Relaxed structures from a DFT study of Cl substituting for Al at the coincidence interface of RuAl(110) with Ti(0001)

They can include metastable forms and reference structures, such as a clean host or a free molecule. Learned potentials proposed many of the starting structures, and made any amorphous part.

A periodic cell (Al59ClRu60Ti72), relaxed in r2SCAN with the first 38 atoms held:
192
Lattice="8.9482 4.2182 0 -2.9827 12.6547 0 -0.1492 -0.9537 22.2344" pbc="T T T"
Ti 2.856 1.254 19.24
Ti 2.778 13.701 19.25
Ti -0.05 1.439 19.283
Ti -1.22 3.969 19.327
Ti 4.975 8.47 19.323
Ti 6.72 10.925 19.283
Ti 3.974 11.203 19.319
Ti 5.659 13.474 19.33
Ti 6.041 5.853 19.366
Ti 3.259 6.085 19.406
Ti 0.498 6.358 19.377
Ti 2.273 8.807 19.404
Ti -0.477 9.043 19.405
Ti 7.348 3.346 19.546
Ti 4.458 3.516 19.536
Ti 1.592 3.727 19.467
Ti 1.17 11.446 19.471
Ti -1.696 11.624 19.53
Ru 5.856 7.551 21.419
Ru 5.816 11.782 21.43
Ru -0.094 3.385 21.458
Ru 2.894 3.369 21.535
Ru -0.136 7.584 21.454
Ru 2.866 7.565 21.456
Ru -0.166 11.747 21.544
Ru 2.815 11.728 21.479
Ru -0.139 -0.886 21.566
Ru 5.859 3.344 21.566
Al 1.38 1.241 21.705
Al 4.337 1.221 21.696
Al -1.605 5.46 21.748
Al 4.301 13.88 21.736
Al 4.407 5.44 21.793
Al 7.379 5.45 21.752
Al 1.424 5.458 21.792
Al -1.681 9.682 21.786
Al 1.304 9.677 21.804
Al 4.324 9.673 21.759
Ru 0.037 2.199 1.519
Ru 3.005 2.189 1.503
Al 1.522 4.303 1.506
Al 4.506 4.296 1.532
Al 7.482 4.297 1.54
Ru 0.024 6.409 1.538
Ru 6.012 6.416 1.546
Al -1.485 8.514 1.495
Al 1.51 8.517 1.502
Al 4.505 8.521 1.492
Al 7.494 8.523 1.491
Ru 5.987 10.626 1.532
Al -1.481 12.736 1.54
Al 1.503 12.731 1.514
Al 4.481 12.729 1.493
Ru 2.99 14.834 1.513
Ru 5.962 14.835 1.54
Ru 3.023 6.411 1.557
Ru 0 10.623 1.564
Ru 2.999 10.625 1.553
Ru 0.015 0.08 3.636
Al 1.516 2.191 3.639
Al 4.493 2.192 3.639
Ru 0.033 4.306 3.614
Ru 3.006 4.302 3.618
Ru 5.994 4.301 3.626
Ru 0.014 8.518 3.612
Ru 3.006 8.519 3.611
Ru 5.994 8.523 3.607
Ru 0.019 12.735 3.627
Ru 2.999 12.734 3.62
Ru 5.979 12.732 3.613
Al -1.468 6.41 3.662
Al 1.515 6.414 3.664
Al 4.507 6.413 3.664
Al 7.495 6.415 3.657
Al -1.486 10.626 3.675
Al 1.505 10.625 3.677
Al 4.495 10.626 3.668
Al 4.487 14.842 3.655
Ru 3 2.199 5.737
Al 1.536 4.311 5.729
Al 4.504 4.309 5.706
Al -1.472 8.524 5.721
Al 1.51 8.528 5.714
Al 4.503 8.531 5.709
Al 7.491 8.528 5.702
Al -1.475 12.738 5.727
Al 1.501 12.738 5.724
Al 4.489 12.739 5.722
Ru 3.005 14.851 5.747
Ru 0.03 2.197 5.756
Al 7.456 4.308 5.757
Ru 0.03 6.419 5.766
Ru 3.01 6.422 5.761
Ru 5.994 6.422 5.754
Ru 0.012 10.631 5.78
Ru 3.001 10.633 5.777
Ru 5.991 10.637 5.77
Ru 5.975 14.851 5.772
Al 1.534 2.214 7.84
Al 4.481 2.187 7.809
Ru 0.035 4.311 7.825
Ru 3.049 4.326 7.841
Al 7.486 6.406 7.841
Ru 3.009 8.533 7.827
Ru 6.014 8.539 7.82
Ru 5.981 12.747 7.843
Ru 2.985 12.752 7.84
Ru 0.018 0.083 7.854
Ru 5.944 4.317 7.879
Al -1.456 6.429 7.881
Al 1.523 6.419 7.877
Al 4.512 6.437 7.866
Ru 0.026 8.527 7.855
Al -1.482 10.628 7.895
Al 1.502 10.641 7.892
Al 4.493 10.642 7.879
Ru -0.005 12.743 7.857
Al 4.477 14.866 7.874
Al 1.537 4.329 9.843
Al 4.55 8.538 9.812
Al 7.547 8.51 9.827
Al 4.429 12.742 9.831
Al 7.506 4.322 9.892
Al -1.488 8.514 9.867
Al 1.549 8.506 9.856
Al -1.509 12.745 9.878
Al 1.455 12.765 9.854
Ru 0.067 2.211 10.043
Ru 3.017 2.216 10.049
Ru 3.049 6.479 10.107
Ru 6.038 6.493 10.074
Ru 2.962 14.859 10.059
Ru 0.025 6.411 10.172
Ru 0.002 10.63 10.198
Ru 2.989 10.632 10.161
Ru 5.99 10.615 10.155
Ru 5.948 14.8 10.15
Cl 4.522 3.997 10.675
Ti 1.507 2.157 12.083
Ti 7.573 6.548 12.055
Ti 4.28 14.452 12.132
Ti 4.726 6.817 12.161
Ti 1.923 6.967 12.233
Ti 6.375 9.176 12.2
Ti 3.631 9.423 12.22
Ti 5.402 11.862 12.235
Ti 2.64 12.104 12.215
Ti -0.16 12.32 12.247
Ti -0.053 -0.132 12.337
Ti 4.388 1.911 12.297
Ti 0.242 4.697 12.276
Ti -0.823 7.284 12.326
Ti 0.917 9.723 12.3
Ti -1.843 10.007 12.285
Ti 6.064 4.266 12.447
Ti 3.048 4.452 12.436
Ti 2.851 1.26 14.531
Ti 0.025 1.504 14.519
Ti 5.562 13.443 14.54
Ti 2.777 13.671 14.533
Ti 1.659 3.778 14.641
Ti -1.157 4.02 14.564
Ti 6.178 5.938 14.574
Ti 3.361 6.136 14.612
Ti 0.563 6.338 14.615
Ti 5.003 8.459 14.578
Ti 2.21 8.671 14.595
Ti -0.583 8.947 14.599
Ti 6.682 10.806 14.589
Ti 3.878 11.061 14.563
Ti 1.103 11.349 14.59
Ti -1.689 11.573 14.639
Ti 7.404 3.335 14.658
Ti 4.532 3.578 14.685
Ti 4.337 1.958 17.007
Ti 1.468 2.175 16.994
Ti 7.588 6.615 16.985
Ti 4.798 6.852 17.019
Ti -0.784 7.381 17.018
Ti 6.472 9.245 17.018
Ti 3.678 9.495 17.005
Ti 0.892 9.738 17.036
Ti -1.912 9.945 17.043
Ti 5.332 11.842 16.973
Ti 2.519 12.045 17.017
Ti 4.215 14.39 17.01
Ti -0.123 -0.192 17.097
Ti 5.986 4.254 17.125
Ti 3.145 4.496 17.127
Ti 0.332 4.758 17.078
Ti 2.008 7.124 17.051
Ti -0.284 12.246 17.066

A periodic cell (Al59ClRu60Ti72), relaxed in r2SCAN with the first 38 atoms held:
192
Lattice="8.9482 4.2182 0 -2.9827 12.6547 0 -0.1492 -0.9537 22.2344" pbc="T T T"
Ti 2.856 1.254 19.24
Ti 2.778 13.701 19.25
Ti -0.05 1.439 19.283
Ti -1.22 3.969 19.327
Ti 4.975 8.47 19.323
Ti 6.72 10.925 19.283
Ti 3.974 11.203 19.319
Ti 5.659 13.474 19.33
Ti 6.041 5.853 19.366
Ti 3.259 6.085 19.406
Ti 0.498 6.358 19.377
Ti 2.273 8.807 19.404
Ti -0.477 9.043 19.405
Ti 7.348 3.346 19.546
Ti 4.458 3.516 19.536
Ti 1.592 3.727 19.467
Ti 1.17 11.446 19.471
Ti -1.696 11.624 19.53
Ru 5.856 7.551 21.419
Ru 5.816 11.782 21.43
Ru -0.094 3.385 21.458
Ru 2.894 3.369 21.535
Ru -0.136 7.584 21.454
Ru 2.866 7.565 21.456
Ru -0.166 11.747 21.544
Ru 2.815 11.728 21.479
Ru -0.139 -0.886 21.566
Ru 5.859 3.344 21.566
Al 1.38 1.241 21.705
Al 4.337 1.221 21.696
Al -1.605 5.46 21.748
Al 4.301 13.88 21.736
Al 4.407 5.44 21.793
Al 7.379 5.45 21.752
Al 1.424 5.458 21.792
Al -1.681 9.682 21.786
Al 1.304 9.677 21.804
Al 4.324 9.673 21.759
Ru 0.039 2.198 1.521
Ru 3.009 2.187 1.504
Al 1.524 4.301 1.514
Al 4.507 4.296 1.534
Al 7.482 4.297 1.544
Ru 0.026 6.409 1.542
Ru 6.012 6.416 1.547
Al -1.481 8.512 1.502
Al 1.511 8.516 1.51
Al 4.506 8.519 1.501
Al 7.494 8.522 1.495
Ru 5.991 10.624 1.536
Al -1.475 12.735 1.54
Al 1.508 12.728 1.52
Al 4.488 12.727 1.499
Ru 2.992 14.831 1.514
Ru 5.965 14.832 1.54
Ru 3.023 6.411 1.561
Ru 0.003 10.619 1.564
Ru 3.005 10.622 1.554
Ru 0.023 0.076 3.631
Al 1.525 2.189 3.646
Al 4.497 2.185 3.644
Ru 0.032 4.307 3.62
Ru 3.013 4.3 3.624
Ru 5.99 4.297 3.628
Ru 0.019 8.514 3.63
Ru 3.007 8.518 3.624
Ru 5.998 8.527 3.618
Ru 0.027 12.727 3.629
Ru 3.012 12.728 3.627
Ru 5.988 12.728 3.63
Al -1.463 6.41 3.679
Al 1.517 6.411 3.675
Al 4.511 6.413 3.668
Al 7.495 6.412 3.657
Al -1.479 10.62 3.67
Al 1.52 10.62 3.672
Al 4.504 10.623 3.678
Al 4.484 14.84 3.651
Al 1.533 4.311 5.718
Al 4.507 4.305 5.73
Al 7.475 4.303 5.729
Al 4.505 8.532 5.719
Al 7.494 8.533 5.715
Al -1.47 12.738 5.722
Al 1.519 12.733 5.724
Ru 0.031 2.197 5.75
Ru 3.015 2.194 5.751
Ru 0.036 6.434 5.795
Ru 3.018 6.422 5.77
Ru 5.996 6.418 5.758
Al -1.463 8.524 5.767
Al 1.506 8.523 5.752
Ru 0.035 10.613 5.764
Ru 3.014 10.629 5.785
Ru 5.997 10.655 5.799
Al 4.515 12.736 5.751
Ru 3.009 14.843 5.756
Ru 5.973 14.835 5.755
Ru 0.005 0.093 7.85
Al 1.529 2.189 7.838
Ru 0.06 4.295 7.831
Al 7.486 6.413 7.847
Ru 5.995 8.515 7.826
Al -1.472 10.728 7.76
Ru 0.033 12.743 7.843
Ru 3.023 12.735 7.845
Al 4.509 2.198 7.851
Ru 3.031 4.309 7.861
Ru 5.991 4.303 7.868
Al -1.452 6.353 7.891
Al 1.549 6.417 7.884
Al 4.507 6.41 7.878
Ru 3.001 8.525 7.855
Al 1.512 10.623 7.884
Al 4.511 10.635 7.906
Al 4.492 14.846 7.862
Ru -0.019 8.513 8.011
Ru 6.061 12.75 8.014
Al 4.546 8.49 9.827
Al 7.53 8.463 9.808
Al -1.499 12.773 9.84
Al 1.483 12.77 9.836
Al 1.595 4.253 9.869
Al 4.519 4.304 9.917
Al 7.46 4.324 9.901
Al 1.62 8.493 9.949
Cl -1.462 8.863 9.903
Al 4.394 12.71 9.912
Ru 0.046 2.198 10.051
Ru 3.011 2.185 10.061
Ru 6.027 6.43 10.092
Ru 2.99 14.838 10.1
Ru 5.953 14.884 10.116
Ru 0.122 6.263 10.168
Ru 3.061 6.431 10.179
Ru 5.975 10.527 10.204
Ru 2.978 10.627 10.185
Ru 0.041 10.657 10.197
Ti -0.97 7.359 11.924
Ti 4.389 2.024 12.119
Ti 1.501 2.187 12.082
Ti 7.569 6.54 12.1
Ti 0.193 4.714 12.245
Ti 4.686 6.728 12.193
Ti 6.349 9.092 12.195
Ti 3.586 9.354 12.231
Ti 2.611 12.133 12.231
Ti -0.18 12.34 12.242
Ti 4.287 14.44 12.152
Ti -0.039 -0.139 12.308
Ti 1.854 7.032 12.34
Ti -1.86 9.99 12.273
Ti 5.994 4.275 12.377
Ti 3.068 4.511 12.351
Ti 0.946 9.78 12.376
Ti 5.243 11.704 12.362
Ti 2.858 1.281 14.517
Ti 0.04 1.49 14.523
Ti -0.629 8.878 14.495
Ti 6.711 10.784 14.53
Ti 5.537 13.447 14.532
Ti 2.744 13.703 14.509
Ti 7.376 3.352 14.621
Ti 4.503 3.599 14.641
Ti 1.662 3.816 14.602
Ti -1.164 3.976 14.589
Ti 6.162 5.928 14.569
Ti 3.324 6.137 14.629
Ti 0.473 6.366 14.584
Ti 4.989 8.483 14.578
Ti 3.802 11.032 14.594
Ti 1.055 11.388 14.643
Ti -1.703 11.539 14.607
Ti 2.206 8.685 14.68
Ti 4.33 1.953 16.972
Ti 1.46 2.19 16.985
Ti 7.579 6.6 16.996
Ti 4.789 6.864 17.009
Ti -0.791 7.381 16.982
Ti 6.467 9.249 17.009
Ti 3.669 9.492 17.023
Ti 0.868 9.739 17.037
Ti -1.911 9.94 17.027
Ti 5.33 11.834 16.976
Ti 2.509 12.051 17.018
Ti 4.207 14.388 17.005
Ti -0.134 -0.199 17.083
Ti 5.971 4.248 17.112
Ti 3.147 4.486 17.12
Ti 0.331 4.767 17.067
Ti 1.985 7.109 17.076
Ti -0.31 12.264 17.07

A periodic cell (Al59ClRu60Ti72), relaxed in r2SCAN with the first 38 atoms held:
192
Lattice="8.9482 4.2182 0 -2.9827 12.6547 0 -0.1492 -0.9537 22.2344" pbc="T T T"
Ti 2.856 1.254 19.24
Ti 2.778 13.701 19.25
Ti -0.05 1.439 19.283
Ti -1.22 3.969 19.327
Ti 4.975 8.47 19.323
Ti 6.72 10.925 19.283
Ti 3.974 11.203 19.319
Ti 5.659 13.474 19.33
Ti 6.041 5.853 19.366
Ti 3.259 6.085 19.406
Ti 0.498 6.358 19.377
Ti 2.273 8.807 19.404
Ti -0.477 9.043 19.405
Ti 7.348 3.346 19.546
Ti 4.458 3.516 19.536
Ti 1.592 3.727 19.467
Ti 1.17 11.446 19.471
Ti -1.696 11.624 19.53
Ru 5.856 7.551 21.419
Ru 5.816 11.782 21.43
Ru -0.094 3.385 21.458
Ru 2.894 3.369 21.535
Ru -0.136 7.584 21.454
Ru 2.866 7.565 21.456
Ru -0.166 11.747 21.544
Ru 2.815 11.728 21.479
Ru -0.139 -0.886 21.566
Ru 5.859 3.344 21.566
Al 1.38 1.241 21.705
Al 4.337 1.221 21.696
Al -1.605 5.46 21.748
Al 4.301 13.88 21.736
Al 4.407 5.44 21.793
Al 7.379 5.45 21.752
Al 1.424 5.458 21.792
Al -1.681 9.682 21.786
Al 1.304 9.677 21.804
Al 4.324 9.673 21.759
Ru 0.03 2.186 1.52
Ru 2.997 2.176 1.505
Al 1.514 4.289 1.514
Al 4.497 4.281 1.538
Al 7.47 4.282 1.544
Ru 0.015 6.393 1.54
Ru 6.004 6.401 1.546
Al -1.492 8.499 1.502
Al 1.504 8.503 1.507
Al 4.497 8.507 1.496
Al 7.48 8.509 1.494
Ru 5.979 10.609 1.534
Al -1.487 12.721 1.537
Al 1.496 12.718 1.518
Al 4.473 12.715 1.498
Ru 2.982 14.819 1.515
Ru 5.955 14.818 1.54
Ru 3.015 6.396 1.56
Ru -0.006 10.606 1.562
Ru 2.994 10.608 1.553
Ru 0.006 0.054 3.628
Al 1.504 2.167 3.646
Al 4.476 2.165 3.646
Ru 0.007 4.279 3.62
Ru 2.989 4.278 3.627
Ru 5.975 4.275 3.632
Ru 0.003 8.489 3.62
Ru 2.993 8.494 3.622
Ru 5.975 8.498 3.62
Ru 0.001 12.707 3.626
Ru 2.982 12.702 3.623
Ru 5.963 12.701 3.62
Al -1.487 6.383 3.672
Al 1.492 6.386 3.662
Al 4.492 6.387 3.666
Al 7.481 6.386 3.651
Al -1.5 10.594 3.667
Al 1.492 10.596 3.676
Al 4.479 10.597 3.679
Al 4.467 14.814 3.655
Al 1.496 4.271 5.725
Al 4.478 4.265 5.725
Al 7.462 4.266 5.735
Ru 5.987 6.388 5.746
Al -1.497 8.475 5.72
Al 1.496 8.485 5.739
Al 4.473 8.482 5.75
Al 7.453 8.488 5.735
Al -1.502 12.7 5.729
Al 1.478 12.697 5.718
Al 4.464 12.692 5.719
Ru 0.004 2.162 5.755
Ru 2.979 2.157 5.753
Ru 0 6.377 5.778
Ru 2.971 6.39 5.752
Ru -0.013 10.586 5.771
Ru 2.972 10.573 5.788
Ru 5.965 10.569 5.794
Ru 2.98 14.813 5.754
Ru 5.959 14.806 5.762
Al 4.476 6.264 7.732
Al 4.457 2.159 7.843
Ru -0.013 4.263 7.842
Ru 2.942 12.709 7.832
Ru 5.958 12.703 7.834
Ru -0.01 0.038 7.872
Al 1.479 2.148 7.85
Ru 2.976 4.259 7.86
Ru 5.977 4.255 7.868
Al -1.495 6.365 7.896
Al 1.497 6.371 7.881
Al 7.461 6.368 7.855
Ru 0.004 8.473 7.858
Al -1.508 10.586 7.884
Al 1.451 10.584 7.875
Al 4.455 10.65 7.875
Ru -0.032 12.69 7.854
Al 4.465 14.805 7.859
Ru 3.018 8.482 7.978
Ru 5.905 8.473 7.978
Cl 4.483 8.124 9.777
Al -1.547 8.471 9.841
Al 4.42 12.73 9.812
Al 1.525 4.238 9.856
Al 4.496 4.245 9.884
Al 7.455 4.241 9.912
Al 1.384 8.476 9.934
Al 7.566 8.48 9.9
Al -1.533 12.692 9.902
Al 1.396 12.746 9.855
Ru 0.006 2.151 10.083
Ru 2.962 2.16 10.065
Ru 5.992 6.382 10.106
Ru 2.863 10.714 10.132
Ru 2.944 14.796 10.069
Ru 5.92 14.772 10.127
Ru 0.014 6.329 10.184
Ru 3.001 6.388 10.17
Ru -0.064 10.565 10.211
Ru 5.965 10.625 10.182
Ti 3.871 9.405 11.726
Ti 4.432 2.053 12.094
Ti 1.529 2.211 12.098
Ti 7.574 6.654 12.132
Ti 4.332 14.526 12.107
Ti -1.744 10.106 12.23
Ti 5.546 11.97 12.197
Ti 2.722 12.166 12.213
Ti 3.13 4.545 12.319
Ti 0.316 4.761 12.279
Ti -0.642 7.512 12.258
Ti 6.615 9.367 12.342
Ti 1.097 9.864 12.326
Ti -0.107 12.397 12.303
Ti -0.035 -0.072 12.375
Ti 6.028 4.344 12.367
Ti 4.798 6.77 12.362
Ti 2.019 7.036 12.351
Ti 3.968 11.061 14.431
Ti 2.933 1.342 14.525
Ti 0.095 1.569 14.54
Ti 5.046 8.546 14.524
Ti 2.34 8.785 14.542
Ti 5.604 13.526 14.525
Ti 2.81 13.753 14.502
Ti 7.41 3.391 14.647
Ti 4.57 3.64 14.629
Ti 1.744 3.863 14.627
Ti -1.075 4.046 14.62
Ti 6.259 5.962 14.6
Ti 0.564 6.411 14.622
Ti -0.483 9.041 14.579
Ti 6.784 10.957 14.613
Ti 1.151 11.424 14.643
Ti -1.649 11.64 14.639
Ti 3.405 6.154 14.681
Ti 4.36 1.972 16.968
Ti 1.491 2.203 16.991
Ti 7.617 6.625 17.015
Ti 4.833 6.904 17.035
Ti -0.761 7.415 17.029
Ti 6.491 9.268 17.023
Ti 3.707 9.531 16.951
Ti -1.892 9.957 17.017
Ti 5.335 11.869 16.961
Ti 2.554 12.066 17.007
Ti 4.232 14.42 17.015
Ti -0.113 -0.173 17.096
Ti 5.987 4.276 17.115
Ti 3.172 4.506 17.121
Ti 0.366 4.789 17.073
Ti 2.026 7.163 17.057
Ti 0.919 9.76 17.054
Ti -0.268 12.272 17.071

A periodic cell (Al59ClRu60Ti72), relaxed in r2SCAN with the first 38 atoms held:
192
Lattice="8.9482 4.2182 0 -2.9827 12.6547 0 -0.1492 -0.9537 22.2344" pbc="T T T"
Ti 2.856 1.254 19.24
Ti 2.778 13.701 19.25
Ti -0.05 1.439 19.283
Ti -1.22 3.969 19.327
Ti 4.975 8.47 19.323
Ti 6.72 10.925 19.283
Ti 3.974 11.203 19.319
Ti 5.659 13.474 19.33
Ti 6.041 5.853 19.366
Ti 3.259 6.085 19.406
Ti 0.498 6.358 19.377
Ti 2.273 8.807 19.404
Ti -0.477 9.043 19.405
Ti 7.348 3.346 19.546
Ti 4.458 3.516 19.536
Ti 1.592 3.727 19.467
Ti 1.17 11.446 19.471
Ti -1.696 11.624 19.53
Ru 5.856 7.551 21.419
Ru 5.816 11.782 21.43
Ru -0.094 3.385 21.458
Ru 2.894 3.369 21.535
Ru -0.136 7.584 21.454
Ru 2.866 7.565 21.456
Ru -0.166 11.747 21.544
Ru 2.815 11.728 21.479
Ru -0.139 -0.886 21.566
Ru 5.859 3.344 21.566
Al 1.38 1.241 21.705
Al 4.337 1.221 21.696
Al -1.605 5.46 21.748
Al 4.301 13.88 21.736
Al 4.407 5.44 21.793
Al 7.379 5.45 21.752
Al 1.424 5.458 21.792
Al -1.681 9.682 21.786
Al 1.304 9.677 21.804
Al 4.324 9.673 21.759
Ru 0.041 2.2 1.521
Ru 3.01 2.19 1.504
Al 1.528 4.304 1.51
Al 4.511 4.297 1.536
Al 7.481 4.299 1.543
Ru 0.03 6.412 1.539
Ru 6.014 6.418 1.547
Al -1.478 8.515 1.497
Al 1.514 8.519 1.508
Al 4.509 8.522 1.495
Al 7.497 8.525 1.491
Ru 5.992 10.629 1.531
Al -1.471 12.738 1.542
Al 1.506 12.732 1.512
Al 4.487 12.73 1.493
Ru 2.994 14.834 1.514
Ru 5.966 14.837 1.543
Ru 3.027 6.412 1.56
Ru 0.003 10.623 1.563
Ru 3.003 10.626 1.552
Ru 0.023 0.082 3.63
Al 1.531 2.192 3.646
Al 4.503 2.194 3.648
Ru 0.04 4.307 3.613
Ru 3.017 4.303 3.624
Ru 5.996 4.3 3.635
Ru 0.021 8.52 3.622
Ru 3.015 8.526 3.618
Ru 6.002 8.53 3.61
Ru 0.036 12.736 3.633
Ru 3.006 12.734 3.619
Ru 5.991 12.737 3.616
Al -1.455 6.413 3.661
Al 1.525 6.417 3.668
Al 4.515 6.417 3.67
Al 7.497 6.416 3.659
Al -1.472 10.63 3.671
Al 1.513 10.626 3.674
Al 4.505 10.63 3.664
Al 4.489 14.845 3.659
Al 1.543 4.314 5.723
Al 4.509 4.311 5.738
Al 7.482 4.31 5.739
Al -1.469 8.532 5.747
Al 1.521 8.533 5.727
Al 4.514 8.533 5.718
Al 7.503 8.534 5.707
Al -1.477 12.746 5.71
Al 4.494 12.744 5.713
Ru 0.038 2.207 5.75
Ru 3.024 2.197 5.754
Ru 0.041 6.428 5.773
Ru 3.02 6.429 5.77
Ru 6.002 6.421 5.762
Ru 0.027 10.64 5.78
Ru 3.014 10.638 5.768
Ru 6.01 10.645 5.759
Al 1.555 12.744 5.752
Ru 5.995 14.848 5.762
Ru 3.014 14.853 5.764
Al 1.529 2.216 7.832
Ru 0.064 4.327 7.834
Al 7.501 6.419 7.842
Ru 3.016 8.536 7.846
Ru 6.035 8.527 7.821
Ru 0.002 12.741 7.81
Ru 5.963 12.749 7.846
Ru 0.03 0.1 7.852
Al 4.511 2.19 7.856
Ru 3.036 4.321 7.874
Ru 5.99 4.305 7.883
Al -1.44 6.435 7.878
Al 1.546 6.432 7.889
Al 4.517 6.426 7.867
Ru 0.03 8.539 7.87
Al -1.482 10.625 7.897
Al 1.526 10.646 7.88
Al 4.537 10.611 7.852
Ru 3.07 12.752 7.897
Al 4.526 14.881 7.862
Al 4.56 8.503 9.799
Al 7.581 8.518 9.832
Al 1.331 12.749 9.832
Al -1.489 12.772 9.85
Al 1.565 4.335 9.882
Al 4.528 4.326 9.93
Al 7.46 4.355 9.887
Al -1.512 8.529 9.876
Al 1.566 8.537 9.869
Ru 2.993 2.221 10.048
Ru 0.054 2.225 10.051
Ru 3.064 6.464 10.145
Ru 6.042 6.466 10.074
Ru 3.06 10.643 10.06
Ru 3.034 14.836 10.062
Ru 0.077 6.441 10.175
Ru 6.061 10.526 10.16
Ru 0.014 10.62 10.189
Ru 5.999 14.954 10.213
Cl 3.952 12.742 10.555
Ti 4.372 2.043 12.073
Ti 1.491 2.211 12.085
Ti 7.567 6.567 12.091
Ti 4.699 6.738 12.148
Ti 6.328 9.146 12.2
Ti 3.58 9.385 12.189
Ti 5.397 11.82 12.2
Ti -0.057 -0.144 12.273
Ti 0.21 4.726 12.291
Ti 1.899 7.004 12.296
Ti -0.854 7.261 12.322
Ti 0.861 9.71 12.299
Ti -1.867 9.981 12.313
Ti 2.455 12.061 12.34
Ti -0.223 12.353 12.272
Ti 4.257 14.467 12.347
Ti 6.015 4.272 12.373
Ti 3.085 4.499 12.372
Ti 2.877 1.29 14.497
Ti 0.04 1.493 14.517
Ti 3.871 11.065 14.5
Ti 2.678 13.705 14.516
Ti 4.525 3.58 14.628
Ti 1.658 3.798 14.618
Ti -1.16 4.024 14.576
Ti 6.151 5.935 14.56
Ti 3.346 6.143 14.612
Ti 0.541 6.347 14.639
Ti 4.972 8.446 14.566
Ti 2.192 8.707 14.611
Ti -0.598 8.933 14.616
Ti 6.647 10.801 14.567
Ti 1.022 11.298 14.639
Ti -1.762 11.573 14.642
Ti 5.54 13.394 14.552
Ti 7.387 3.388 14.665
Ti 4.319 1.961 16.982
Ti 1.458 2.176 16.988
Ti 7.579 6.607 16.981
Ti 4.786 6.862 17.019
Ti -0.803 7.376 17.023
Ti 6.463 9.24 17.012
Ti 3.67 9.508 16.992
Ti -1.923 9.949 17.04
Ti 5.32 11.837 16.972
Ti 2.51 12.045 17.015
Ti 4.202 14.398 17.02
Ti -0.142 -0.186 17.099
Ti 5.962 4.253 17.116
Ti 3.137 4.493 17.115
Ti 0.329 4.754 17.08
Ti 1.999 7.129 17.06
Ti 0.874 9.726 17.053
Ti -0.304 12.257 17.061
